Relaxed point defects in Mg2Ga2Se2S3 (P-3m1)

Each is one defect in a periodic cell, named by the atoms that it adds and removes. Nearby atoms may have rearranged, and its site needn't be the most stable one. Unless it was free, the lattice is the bulk crystal's, which may come from another functional.

One interstitial Ga atom (Ga15Mg14S21Se14, charge +3), loosely relaxed in r2SCAN+rVV10:
64
Lattice="7.5533 6.5414 0 -1.8883 9.812 0 0 0 15.5341" pbc="T T T"
S 7.546 6.547 0.342
Mg 0.014 2.533 1.309
Mg 5.349 5.293 1.302
Mg 0.296 8.528 1.315
Mg 3.76 8.776 1.422
Mg 1.94 11.976 1.42
Mg 5.616 11.952 1.423
Mg 1.886 5.451 1.53
Ga 7.549 6.543 2.633
S 3.718 4.27 2.842
S -0.051 4.459 2.844
S 1.999 7.622 2.848
S 3.771 10.898 2.833
S 5.653 7.629 3.023
S -0.009 10.917 3.025
S 5.695 14.171 3.023
Ga 0.012 4.36 5.043
Ga 3.78 4.365 5.041
Ga 1.893 7.621 5.047
Ga 3.782 10.897 5.032
Ga 5.651 7.646 5.282
Ga 0.032 10.909 5.283
Ga 5.676 14.144 5.28
Se 1.888 5.449 6.152
Se 3.724 8.747 6.213
Se 5.665 11.935 6.212
Se 1.938 12.028 6.209
Se 0.007 2.23 6.26
Se 5.63 5.432 6.255
Se 0.038 8.696 6.266
Se 0.008 4.335 9.415
Se 3.793 4.39 9.417
Se 1.852 7.637 9.416
Se 3.774 10.902 9.368
Se 5.67 7.628 9.455
Se -0.01 10.903 9.454
Se 5.665 14.187 9.455
Ga 1.876 5.458 10.498
Ga 3.748 8.735 10.481
Ga 1.898 12.01 10.481
Ga 5.657 11.979 10.479
Ga -0.01 2.185 10.576
Ga 5.657 5.459 10.578
Ga -0.011 8.732 10.578
S 1.883 5.452 12.697
S 3.698 8.742 12.679
S 5.678 11.919 12.677
S 1.942 12.048 12.679
S -0.001 2.135 12.789
S 5.705 5.483 12.792
S -0.05 8.748 12.791
Mg 0.027 4.353 13.925
Mg 3.767 4.397 13.926
Mg 1.857 7.61 13.925
Mg 5.539 7.703 13.924
Mg 3.773 10.901 13.913
Mg 0.119 10.979 13.922
Mg 5.665 14.03 13.922
S 1.948 3.28 15.53
S -0.032 6.483 15.531
S 3.73 6.591 15.529
S 1.893 9.847 15.516
S 5.624 9.804 15.513
S 3.799 13.057 15.514

One interstitial Ga atom (Ga15Mg14S21Se14, charge +2, atomic moments summing to 0.5 μB), loosely relaxed in r2SCAN+rVV10:
64
Lattice="7.5533 6.5414 0 -1.8883 9.812 0 0 0 15.5341" pbc="T T T"
S 7.549 6.544 0.354
Mg 0.013 2.487 1.335
Mg 5.35 5.299 1.351
Mg 0.288 8.54 1.352
Mg 3.759 8.763 1.437
Mg 5.627 11.94 1.435
Mg 1.948 11.966 1.437
Mg 1.877 5.432 1.544
Ga 5.662 16.343 2.732
S 3.703 4.254 2.845
S -0.046 4.422 2.84
S 1.992 7.596 2.84
S 3.787 10.885 2.825
S 5.601 7.588 2.973
S 0.054 10.862 2.978
S 5.676 14.123 2.977
Ga 1.862 7.648 5.044
Ga 3.803 10.93 5.032
Ga 0.02 4.371 5.051
Ga 3.785 4.396 5.05
Ga 5.65 14.206 5.249
Ga 5.608 7.713 5.259
Ga 0.081 10.961 5.264
Se 1.883 5.466 6.142
Se 0.016 2.214 6.2
Se 5.613 5.477 6.228
Se 0.022 8.719 6.234
Se 3.649 8.783 6.207
Se 5.682 11.96 6.187
Se 2.009 12.064 6.21
Se 0.006 4.332 9.416
Se 3.795 4.385 9.423
Se 1.857 7.635 9.417
Se 5.67 7.626 9.442
Se -0.006 10.899 9.444
Se 3.778 10.9 9.376
Se 5.666 14.184 9.444
Ga 1.877 5.451 10.5
Ga 3.753 8.728 10.485
Ga 1.896 12.002 10.486
Ga 5.659 11.978 10.486
Ga -0.009 2.174 10.567
Ga 5.664 5.458 10.571
Ga -0.013 8.727 10.57
S 1.883 5.448 12.7
S 3.716 8.734 12.683
S 5.677 11.937 12.685
S 1.929 12.035 12.685
S -0.003 2.134 12.781
S 5.702 5.475 12.784
S -0.044 8.744 12.784
Mg 0.021 4.35 13.94
Mg 3.768 4.388 13.94
Mg 1.863 7.611 13.937
Mg 3.775 10.901 13.922
Mg 5.558 7.685 13.952
Mg 0.098 10.964 13.95
Mg 5.666 14.055 13.956
S 1.937 3.271 15.527
S -0.028 6.494 15.528
S 3.731 6.577 15.524
S 1.9 9.838 15.511
S 5.633 9.799 15.509
S 3.795 13.063 15.515

S in place of one Mg atom (Ga14Mg13S22Se14, charge +2), relaxed in r2SCAN+rVV10:
63
Lattice="7.5533 6.5414 0 -1.8883 9.812 0 0 0 15.5341" pbc="T T T"
S 3.765 6.497 0.006
S -0.041 6.557 0.006
S 1.913 9.831 0.004
S -0.008 0.221 0.137
S 1.702 3.155 0.118
S 5.842 9.689 0.124
S -0.018 2.157 1.413
Mg 5.633 5.421 1.528
Mg 1.879 5.466 1.529
Mg 0.029 8.704 1.54
Mg 3.736 8.701 1.524
Mg 1.916 11.98 1.53
Mg 5.659 12.025 1.536
S -0.004 4.322 2.786
S 3.766 4.358 2.793
S 1.885 7.616 2.825
S 5.698 7.652 2.775
S -0.023 10.92 2.793
S 3.784 10.884 2.789
S 5.667 14.185 2.796
Ga 0.013 4.351 5.004
Ga 3.789 4.363 4.987
Ga 1.904 7.631 5.021
Ga 5.698 7.646 5.003
Ga 0.002 10.912 5.012
Ga 3.793 10.902 4.984
Ga 5.68 14.18 4.99
Se 0.007 2.187 6.131
Se 1.892 5.445 6.111
Se 5.67 5.464 6.095
Se 0.006 8.732 6.111
Se 3.796 8.729 6.105
Se 1.896 11.998 6.1
Se 5.671 12 6.095
Se -0.001 4.35 9.424
Se 3.763 4.375 9.431
Se 5.642 7.635 9.429
Se -0.027 10.877 9.426
Se 3.739 10.881 9.425
Se 5.662 14.146 9.435
Se 1.869 7.624 9.468
Ga -0.023 2.175 10.54
Ga 5.665 5.454 10.517
Ga 1.844 12.001 10.508
Ga 5.636 11.955 10.511
Ga 1.861 5.443 10.569
Ga -0.03 8.715 10.571
Ga 3.755 8.716 10.568
S -0.014 2.171 12.732
S 5.795 5.48 12.722
S 5.614 11.827 12.715
S 1.772 12.088 12.714
S 1.9 5.448 12.773
S -0.029 8.692 12.777
S 3.746 8.734 12.772
Mg 3.917 4.48 13.91
Mg 3.571 10.966 13.904
Mg 5.687 13.947 13.899
Mg 0.015 4.349 13.988
Mg 5.637 7.64 13.979
Mg -0.02 10.882 13.986
Mg 1.873 7.624 14.055
S 3.777 13.085 15.493

S in place of one Mg atom (Ga14Mg13S22Se14, charge -2), loosely relaxed in r2SCAN+rVV10:
63
Lattice="7.5533 6.5414 0 -1.8883 9.812 0 0 0 15.5341" pbc="T T T"
S 3.895 6.555 0.032
Mg 5.918 5.336 1.356
Mg -0.021 8.684 1.414
Mg 3.73 8.776 1.408
Mg 1.907 5.319 1.518
Mg 5.849 11.693 1.515
Mg 1.935 12.023 1.451
S 3.93 4.395 2.746
S 1.829 7.58 2.736
S 5.788 13.893 2.685
S 0.125 4.111 2.805
S 0.276 10.792 2.823
S 3.807 10.906 2.776
S 6.892 7.246 3.004
S 4.882 7.606 3.393
Ga 5.433 15.205 4.397
Ga -0.166 4.565 4.904
Ga 3.712 4.578 4.924
Ga 1.684 7.803 4.916
Ga -0.022 11.111 4.953
Ga 3.752 11.105 4.972
Ga 5.366 7.937 5.542
Se 1.795 5.629 6.03
Se -0.237 8.89 5.977
Se 5.577 12.123 6.067
Se 1.822 12.227 6.077
Se -0.054 2.383 6.165
Se 5.6 5.566 6.163
Se 3.351 9.022 6.291
Se 3.813 4.345 9.383
Se 0.055 4.352 9.388
Se 1.927 7.601 9.379
Se 5.704 7.624 9.393
Se 0.042 10.882 9.37
Se 3.833 10.889 9.39
Se 5.705 14.155 9.382
Ga 0.045 2.177 10.516
Ga 1.928 5.441 10.539
Ga 5.693 5.435 10.514
Ga 0.038 8.703 10.509
Ga 3.795 8.711 10.52
Ga 1.928 11.968 10.506
Ga 5.713 11.984 10.519
S 0.055 2.139 12.695
S 1.945 5.407 12.71
S 5.717 5.417 12.685
S 0.083 8.688 12.676
S 3.848 8.659 12.692
S 1.943 11.94 12.676
S 5.752 11.927 12.692
Mg 3.848 4.315 14.043
Mg 1.96 7.575 14.037
Mg 3.838 10.852 14.017
Mg 5.741 14.097 13.993
Mg 0.076 4.26 14.11
Mg 5.761 7.589 14.101
Mg 0.035 10.894 14.071
S 2.049 3.286 15.442
S -1.792 9.637 15.358
S 3.824 13.014 15.449
S 0.088 6.441 15.486
S 1.9 9.765 15.466
S 5.611 9.765 15.463

S in place of one Mg atom (Ga14Mg13S22Se14, charge -4), loosely relaxed in r2SCAN+rVV10:
63
Lattice="7.5533 6.5414 0 -1.8883 9.812 0 0 0 15.5341" pbc="T T T"
Mg 3.687 8.751 1.438
Mg 1.885 5.375 1.529
Mg 5.577 5.396 1.504
Mg 1.857 11.989 1.487
Mg -0.155 8.775 1.592
Mg 5.71 11.821 1.57
S 3.747 10.888 2.748
S 5.581 14.038 2.741
S 3.718 4.264 2.787
S 1.743 7.623 2.765
S 7.033 7.465 2.886
S 0.204 10.887 2.899
S 0.083 4.411 2.989
S 4.853 7.289 2.973
Ga 6.374 9.057 4.191
Ga 4.524 10.434 4.824
Ga 4.004 4.446 5.01
Ga 2.028 7.844 4.97
Ga 5.6 14.371 4.952
Ga 0.302 11.096 5.1
Ga 0.278 4.7 5.203
Se -0.01 8.819 6.023
Se 2.167 5.711 6.134
Se 5.746 5.662 6.05
Se 2.191 12.14 6.081
Se 5.783 12.156 6.119
Se 0.37 2.461 6.231
Se 3.53 8.954 6.391
Se -0.061 4.339 9.383
Se 3.72 4.332 9.351
Se 1.832 7.608 9.378
Se 5.623 7.613 9.355
Se -0.048 10.87 9.37
Se 3.743 10.898 9.381
Se 5.616 14.153 9.368
Ga -0.055 2.151 10.512
Ga 1.83 5.43 10.5
Ga 5.595 5.434 10.489
Ga -0.057 8.696 10.516
Ga 3.727 8.709 10.495
Ga 1.834 11.973 10.498
Ga 5.611 11.99 10.526
S -0.063 2.127 12.694
S 1.806 5.392 12.669
S 5.605 5.402 12.661
S -0.052 8.682 12.69
S 3.725 8.662 12.672
S 1.823 11.924 12.672
S 5.635 11.928 12.7
Mg 3.713 4.302 14.024
Mg 1.818 7.563 14.035
Mg 5.613 14.082 14.048
Mg -0.038 4.254 14.141
Mg 5.64 7.581 14.123
Mg 3.725 10.849 14.053
Mg -0.107 10.875 14.13
S 1.928 3.263 15.446
S 3.691 6.484 15.403
S 5.605 16.149 15.397
S -0.028 6.432 15.512
S 1.796 9.757 15.462
S 5.542 9.783 15.451
S 3.713 13.028 15.456

S in place of one Mg atom (Ga14Mg13S22Se14, charge +1, atomic moments summing to 0.7 μB), loosely relaxed in r2SCAN+rVV10:
63
Lattice="7.5533 6.5414 0 -1.8883 9.812 0 0 0 15.5341" pbc="T T T"
S -0.007 6.57 0.001
S 3.808 6.577 0.013
S -0.021 0.232 0.132
S 5.854 9.677 0.122
S -0.147 2.088 1.39
Mg 1.901 5.416 1.481
Mg 5.613 5.411 1.543
Mg 0.015 8.719 1.544
Mg 3.71 8.691 1.548
Mg 1.874 12.004 1.487
Mg 5.675 12.013 1.545
S -0.011 4.294 2.761
S 3.755 4.33 2.814
S 1.838 7.581 2.819
S -0.056 10.919 2.771
S 3.753 10.886 2.783
S 5.648 14.183 2.803
S 5.488 7.532 2.92
Ga -0.027 4.32 4.96
Ga 3.759 4.339 5.003
Ga 1.856 7.613 5.01
Ga -0.049 10.882 4.971
Ga 3.749 10.875 4.977
Ga 5.632 14.158 4.996
Ga 5.607 7.59 5.102
Se -0.033 2.167 6.126
Se 1.845 5.424 6.097
Se -0.047 8.712 6.107
Se 1.844 11.962 6.089
Se 5.639 11.967 6.083
Se 5.631 5.398 6.168
Se 3.714 8.722 6.154
Se 0.022 4.358 9.41
Se 3.799 4.396 9.399
Se 1.88 7.667 9.45
Se -0.013 10.884 9.409
Se 3.796 10.896 9.399
Se 5.674 7.637 9.451
Se 5.686 14.159 9.469
Ga 1.893 5.473 10.523
Ga 1.884 12.007 10.454
Ga 5.675 11.962 10.535
Ga 0.015 2.194 10.555
Ga 5.675 5.456 10.558
Ga -0.009 8.743 10.601
Ga 3.779 8.738 10.558
S 1.836 12.08 12.639
S 0.002 2.177 12.744
S 1.922 5.513 12.707
S 5.682 11.826 12.733
S 5.747 5.445 12.758
S -0.024 8.748 12.801
S 3.764 8.762 12.757
Mg 3.609 10.995 13.911
Mg 5.703 13.961 13.913
Mg 0.13 4.351 14.025
Mg 3.825 4.429 13.993
Mg 5.636 7.634 13.986
Mg 0.039 10.981 14.024
Mg 1.893 7.649 14.057
S 2.071 3.356 15.438
S 1.922 9.842 15.526
S 3.869 13.072 15.506

S in place of one Mg atom (Ga14Mg13S22Se14, charge -1, atomic moments summing to 0.7 μB), loosely relaxed in r2SCAN+rVV10:
63
Lattice="7.5533 6.5414 0 -1.8883 9.812 0 0 0 15.5341" pbc="T T T"
S 3.881 6.576 0.028
Mg 5.838 5.334 1.286
Mg 3.713 8.79 1.335
Mg 0.021 8.725 1.421
Mg 1.863 12.091 1.414
Mg 1.919 5.408 1.473
Mg 5.777 11.802 1.47
S 0.023 10.923 2.742
S 5.793 13.976 2.745
S 0.116 4.245 2.778
S 3.9 4.471 2.765
S 1.926 7.651 2.773
S 3.709 10.973 2.782
S 6.757 6.902 3.043
S 5.437 8.409 3.223
Ga -0.052 4.467 4.912
Ga 3.698 4.459 4.938
Ga -0.091 10.969 4.918
Ga 5.573 14.254 4.91
Ga 1.806 7.729 4.953
Ga 3.677 10.998 4.973
Ga 5.526 7.826 5.389
Se 5.575 5.501 6.139
Se 1.83 5.562 6.078
Se -0.121 8.799 6.06
Se 1.786 12.106 6.069
Se 5.582 12.062 6.07
Se 0.012 2.317 6.204
Se 3.526 8.902 6.274
Se 0.031 4.365 9.389
Se 3.798 4.352 9.38
Se 1.914 7.617 9.378
Se 5.698 7.628 9.391
Se 0.023 10.898 9.371
Se 3.812 10.904 9.4
Se 5.685 14.165 9.38
Ga 0.029 2.187 10.518
Ga 5.673 5.443 10.514
Ga 1.912 5.452 10.525
Ga 0.022 8.719 10.497
Ga 3.791 8.717 10.516
Ga 1.903 11.984 10.51
Ga 5.694 11.998 10.524
S 0.033 2.177 12.698
S 1.914 5.439 12.699
S 5.696 5.444 12.689
S 0.056 8.726 12.666
S 3.829 8.677 12.692
S 1.925 11.961 12.682
S 5.727 11.962 12.698
Mg 3.819 4.341 14.002
Mg 1.919 7.614 13.995
Mg 3.822 10.868 13.995
Mg 5.729 14.14 13.973
Mg 0.049 4.304 14.097
Mg 5.755 7.624 14.088
Mg 0 10.925 14.055
S 2.029 3.336 15.432
S -1.806 9.655 15.378
S 0.075 6.501 15.502
S 1.876 9.804 15.472
S 5.6 9.814 15.462
S 3.819 13.024 15.476

S in place of one Ga atom (Ga13Mg14S22Se14, charge +1), loosely relaxed in r2SCAN+rVV10:
63
Lattice="7.5533 6.5414 0 -1.8883 9.812 0 0 0 15.5341" pbc="T T T"
S 3.731 6.511 0.02
S -0.005 6.593 0.021
S 1.933 9.794 0.018
Mg -0.002 2.177 1.495
Mg 5.653 5.432 1.513
Mg 1.871 5.462 1.541
Mg 0.012 8.731 1.539
Mg 3.775 8.708 1.54
Mg 1.906 11.991 1.51
Mg 5.651 12.01 1.514
S -0.016 4.356 2.782
S 3.763 4.353 2.791
S 1.887 7.633 2.827
S 5.671 7.62 2.783
S 0.003 10.914 2.784
S 3.784 10.898 2.795
S 5.663 14.186 2.795
Ga 0.001 4.354 4.972
Ga 3.779 4.354 4.98
Ga 1.891 7.63 5.014
Ga 5.67 7.624 4.974
Ga 0.01 10.898 4.975
Ga 3.788 10.899 4.985
Ga 5.67 14.176 4.985
Se -0.001 2.178 6.091
Se 1.881 5.438 6.106
Se 5.656 5.452 6.104
Se -0.009 8.731 6.113
Se 3.786 8.724 6.11
Se 1.889 11.992 6.1
Se 5.668 11.997 6.101
Se 0.023 4.476 9.347
Se 0.151 10.836 9.336
Se 3.789 4.339 9.411
Se 1.88 7.595 9.398
Se 5.575 7.594 9.365
Se 3.828 10.894 9.415
Se 5.66 14.189 9.406
Ga 1.907 5.44 10.543
Ga 5.649 5.437 10.531
Ga 0.013 8.71 10.518
Ga 3.746 8.718 10.526
Ga 1.931 11.974 10.528
Ga 5.683 12.019 10.533
S -0.015 2.173 10.694
S -0.036 2.174 12.634
S 1.875 5.427 12.731
S 5.677 5.48 12.721
S 3.789 8.716 12.717
S -0.011 8.75 12.712
S 1.866 11.994 12.718
S 5.692 11.973 12.723
Mg 3.783 4.357 14.026
Mg 1.88 7.635 14.019
Mg 3.778 10.908 14.016
Mg 5.664 14.175 14.02
Mg 0.123 10.831 14.145
Mg 0.001 4.501 14.16
Mg 5.529 7.562 14.157
S -0.003 0.035 15.476
S 1.856 3.246 15.477
S 5.69 9.796 15.478
S 3.779 13.086 15.518

Se in place of one Mg atom (Ga14Mg13S21Se15, charge -2), loosely relaxed in r2SCAN+rVV10:
63
Lattice="7.5533 6.5414 0 -1.8883 9.812 0 0 0 15.5341" pbc="T T T"
S 0.084 6.416 0.006
S 3.783 6.597 0.004
S 3.785 13.174 0.024
Se 6.638 8.798 0.16
S 5.134 10.408 0.191
Mg 1.884 5.346 1.513
Mg 5.695 5.598 1.498
Mg 1.878 12.019 1.535
Mg 0.019 8.83 1.563
Mg 3.753 8.776 1.594
Mg 5.71 12.172 1.736
S -0.017 4.349 2.824
S 3.83 4.411 2.841
S 1.86 7.618 2.81
S -0.058 11.012 2.786
S 5.63 7.706 2.871
S 3.733 10.98 2.945
S 5.661 14.315 2.901
Ga -0.041 10.919 4.928
Ga -0.029 4.369 4.965
Ga 3.759 4.388 5.02
Ga 1.865 7.648 4.995
Ga 5.588 7.628 5.01
Ga 3.705 10.942 5.11
Ga 5.632 14.186 5.081
Se -0.042 2.194 6.135
Se 1.852 5.478 6.131
Se -0.015 8.749 6.132
Se 5.622 5.453 6.203
Se 3.706 8.741 6.191
Se 1.797 12.037 6.174
Se 5.646 12.01 6.181
Se 0.089 10.82 9.341
Se 0.075 4.335 9.391
Se 3.821 4.319 9.371
Se 1.97 7.594 9.412
Se 5.714 7.587 9.397
Se 3.866 10.859 9.424
Se 5.751 14.11 9.399
Ga 0.108 2.124 10.486
Ga 1.945 5.417 10.546
Ga 5.717 5.399 10.474
Ga 0.072 8.678 10.548
Ga 1.942 11.943 10.487
Ga 3.841 8.686 10.564
Ga 5.752 11.953 10.57
S 5.741 5.275 12.65
S -0.005 2.104 12.656
S 1.927 5.446 12.715
S 0.027 8.687 12.715
S 3.798 8.691 12.746
S 5.714 11.844 12.744
S 1.798 11.995 12.655
Mg 5.656 7.393 13.882
Mg 3.608 10.961 13.937
Mg 0.143 4.222 14.14
Mg 3.853 4.389 14.072
Mg 1.882 7.617 14.116
Mg -0.056 10.89 14.145
Mg 5.757 13.982 14.083
S 2.18 3.314 15.443
S -1.752 9.48 15.458
S 1.827 9.805 15.53

Se in place of one Mg atom (Ga14Mg13S21Se15, charge -1, atomic moments summing to 0.7 μB), relaxed in r2SCAN+rVV10:
63
Lattice="7.5533 6.5414 0 -1.8883 9.812 0 0 0 15.5341" pbc="T T T"
S 1.858 9.804 0.011
S 3.76 13.111 0.005
S 5.263 10.367 0.191
Se 6.719 8.748 0.333
Mg 1.837 5.344 1.536
Mg 5.665 5.49 1.489
Mg 1.829 12.004 1.541
Mg 0.006 8.819 1.588
Mg 3.663 8.765 1.611
Mg 5.711 12.162 1.768
S -0.039 4.322 2.849
S 3.785 4.386 2.822
S 1.817 7.592 2.825
S 5.527 7.627 2.815
S -0.099 11.005 2.783
S 3.714 10.974 2.916
S 5.648 14.304 2.904
Ga -0.011 10.93 4.928
Ga -0.014 4.4 4.99
Ga 3.766 4.389 5.008
Ga 1.872 7.651 5.014
Ga 5.651 7.667 4.976
Ga 3.721 10.946 5.09
Ga 5.649 14.199 5.089
Se -0.024 2.201 6.126
Se 1.874 5.483 6.142
Se 3.746 8.743 6.148
Se 0 8.77 6.14
Se 5.629 5.49 6.157
Se 1.82 12.039 6.164
Se 5.643 12.021 6.178
Se 0.063 4.326 9.407
Se 3.829 4.321 9.359
Se 1.966 7.623 9.403
Se 5.718 7.605 9.426
Se 0.053 10.85 9.384
Se 3.846 10.86 9.421
Se 5.741 14.127 9.395
Ga 0.077 2.144 10.541
Ga 1.95 5.435 10.498
Ga 5.71 5.404 10.483
Ga 0.063 8.686 10.545
Ga 1.933 11.957 10.494
Ga 5.729 11.967 10.543
Ga 3.833 8.694 10.578
S 0.007 2.144 12.725
S 5.744 5.285 12.66
S 1.982 5.483 12.673
S 0.036 8.672 12.717
S 5.709 11.865 12.724
S 1.817 11.984 12.667
S 3.834 8.693 12.767
Mg 5.699 7.394 13.918
Mg 3.639 10.943 13.943
Mg 0.176 4.368 14.006
Mg 3.835 4.364 14.045
Mg 1.908 7.621 14.105
Mg -0.025 10.845 14.1
Mg 5.744 13.99 14.059
S 2.063 3.306 15.424
S 0.088 6.438 15.532
S 3.819 6.582 15.528
S -1.764 9.456 15.483

Se in place of one Ga atom (Ga13Mg14S21Se15, charge +1), loosely relaxed in r2SCAN+rVV10:
63
Lattice="7.5533 6.5414 0 -1.8883 9.812 0 0 0 15.5341" pbc="T T T"
S 3.745 6.521 0.013
S -0.002 6.578 0.015
S 1.921 9.799 0.011
Mg -0.001 2.178 1.502
Mg 5.658 5.437 1.512
Mg 1.877 5.458 1.532
Mg 0.009 8.728 1.531
Mg 3.775 8.712 1.532
Mg 1.901 11.993 1.51
Mg 5.654 12.005 1.513
S -0.011 4.357 2.785
S 3.769 4.357 2.792
S 1.887 7.632 2.818
S 5.668 7.622 2.787
S 0.003 10.91 2.787
S 3.781 10.9 2.797
S 5.664 14.181 2.797
Ga 0.004 4.35 4.973
Ga 3.779 4.353 4.979
Ga 1.893 7.627 5.003
Ga 5.672 7.628 4.976
Ga 0.006 10.901 4.976
Ga 3.787 10.9 4.985
Ga 5.668 14.175 4.984
Se -0.002 2.178 6.103
Se 1.882 5.441 6.104
Se 5.655 5.454 6.101
Se -0.007 8.729 6.106
Se 3.782 8.723 6.106
Se 1.887 11.99 6.1
Se 5.67 11.994 6.099
Se 0.025 4.535 9.324
Se 5.501 7.558 9.327
Se 0.199 10.804 9.317
Se 3.774 4.319 9.406
Se 1.875 7.6 9.394
Se 3.835 10.896 9.406
Se 5.653 14.2 9.412
Ga 5.627 5.421 10.539
Ga 0.013 8.688 10.537
Ga 3.727 8.73 10.536
Ga 1.95 11.971 10.544
Ga 5.668 12.033 10.546
Se -0.005 2.169 10.6
Ga 1.925 5.453 10.553
S -0.014 2.18 12.732
S 1.881 5.434 12.733
S 5.673 5.476 12.721
S -0.009 8.741 12.72
S 3.783 8.72 12.719
S 1.874 11.993 12.725
S 5.687 11.981 12.727
Mg 3.785 4.36 14.036
Mg 1.884 7.635 14.032
Mg 3.779 10.907 14.03
Mg 5.663 14.175 14.033
Mg 0.002 4.471 14.141
Mg 5.559 7.58 14.135
Mg 0.096 10.847 14.128
S -0.002 0.025 15.492
S 1.868 3.253 15.494
S 5.682 9.802 15.494
S 3.779 13.085 15.52

Mg in place of one S atom (Ga14Mg15S20Se14, charge +2), relaxed in r2SCAN+rVV10:
63
Lattice="7.5533 6.5414 0 -1.8883 9.812 0 0 0 15.5341" pbc="T T T"
S -0.01 6.62 0.008
S 2.001 9.75 0.05
S 3.689 6.473 0.062
Mg 0.003 2.23 1.491
Mg 5.646 12.026 1.531
Mg 1.852 5.448 1.599
Mg 5.56 5.376 1.581
Mg 0.104 8.678 1.597
Mg 3.787 8.726 1.638
Mg 1.926 11.993 1.586
S 5.706 7.597 2.741
S -0.014 10.892 2.735
S 5.666 14.22 2.748
S 3.716 4.326 2.844
S -0.036 4.371 2.795
S 3.802 10.913 2.821
S 1.93 7.603 2.868
Ga 0.002 10.896 4.944
Ga 3.77 4.343 5.041
Ga 0.004 4.361 4.994
Ga 5.682 7.618 4.952
Ga 3.795 10.904 5.021
Ga 5.671 14.18 4.958
Ga 1.901 7.621 5.062
Se 0.002 2.172 6.069
Se 1.873 5.435 6.145
Se 5.668 5.454 6.085
Se -0.016 8.736 6.09
Se 3.813 8.717 6.105
Se 1.871 11.963 6.104
Se 5.675 12.018 6.099
Se 1.925 7.596 9.349
Se -0.003 4.303 9.445
Se 3.737 4.326 9.357
Se 5.696 7.662 9.367
Se -0.016 10.934 9.368
Se 3.776 10.886 9.401
Se 5.672 14.152 9.369
Ga 5.605 5.463 10.356
Ga 0.052 8.738 10.359
Ga 1.862 5.442 10.499
Ga 3.807 8.689 10.475
Ga 1.864 11.956 10.481
Ga 5.661 11.988 10.489
Ga -0.005 2.248 10.822
Mg 0 0.398 12.633
S 5.653 5.506 12.612
S 0.008 8.77 12.616
S 1.864 5.429 12.707
S 3.739 8.725 12.693
S 5.713 11.932 12.696
S 1.897 12.051 12.698
Mg 3.747 4.377 14.044
Mg 1.877 7.6 14.034
Mg 3.799 10.921 13.975
Mg 0.018 4.495 14.143
Mg 5.646 14.037 14.055
Mg 5.29 7.692 14.308
Mg 0.38 10.946 14.303
S 0.002 0.191 15.154
S 1.861 3.286 15.492
S 5.704 9.848 15.476
S 3.756 13.113 15.514

Mg in place of one S atom (Ga14Mg15S20Se14, charge +4), loosely relaxed in r2SCAN+rVV10:
63
Lattice="7.5533 6.5414 0 -1.8883 9.812 0 0 0 15.5341" pbc="T T T"
S 1.848 9.802 0.036
S 5.706 9.767 0.038
S 3.793 13.134 0.037
S 1.852 3.214 0.059
S 3.832 6.529 0.063
S -0.025 6.6 0.062
Mg 3.856 8.738 1.637
Mg 1.858 11.908 1.634
Mg 5.608 12.045 1.636
Mg 1.883 5.451 1.659
Mg 0.002 2.418 1.789
Mg 5.447 5.323 1.798
Mg 0.204 8.587 1.795
S 5.741 7.592 2.799
S -0.072 10.84 2.795
S 5.651 14.243 2.805
S 3.637 4.232 2.929
S -0.041 4.525 2.931
S 2.058 7.579 2.93
S 3.775 10.901 2.86
Ga 5.679 7.61 5.02
Ga -0.005 10.878 5.016
Ga 5.666 14.175 5.025
Ga 3.754 4.327 5.133
Ga -0.005 4.383 5.135
Ga 1.928 7.616 5.134
Ga 3.779 10.888 5.066
Se -0.001 2.164 6.137
Se 5.662 5.443 6.147
Se -0.007 8.714 6.145
Se 1.887 5.449 6.241
Se 3.827 8.718 6.179
Se 1.861 11.94 6.172
Se 5.63 12.023 6.174
Se 3.774 10.91 9.344
Se 3.707 4.337 9.378
Se 0.006 4.444 9.372
Se 1.941 7.6 9.37
Se 5.683 7.648 9.49
Se -0.019 10.881 9.491
Se 5.646 14.201 9.496
Ga 0 2.372 10.487
Ga 5.493 5.393 10.492
Ga 0.139 8.63 10.493
Ga 3.767 8.778 10.515
Ga 1.909 11.969 10.515
Ga 5.614 11.987 10.517
Ga 1.876 5.465 10.597
Mg 7.55 6.554 11.964
S 3.545 8.796 12.7
S 5.712 11.762 12.7
S 2.072 12.157 12.697
S 0.024 2.198 12.768
S 1.886 5.45 12.786
S 5.647 5.481 12.775
S -0.015 8.705 12.778
Mg 5.321 7.847 13.997
Mg 0.365 11.084 13.993
Mg 5.644 13.774 13.998
Mg 3.778 10.901 14.115
Mg 0.047 4.396 14.195
Mg 3.719 4.381 14.199
Mg 1.896 7.569 14.196
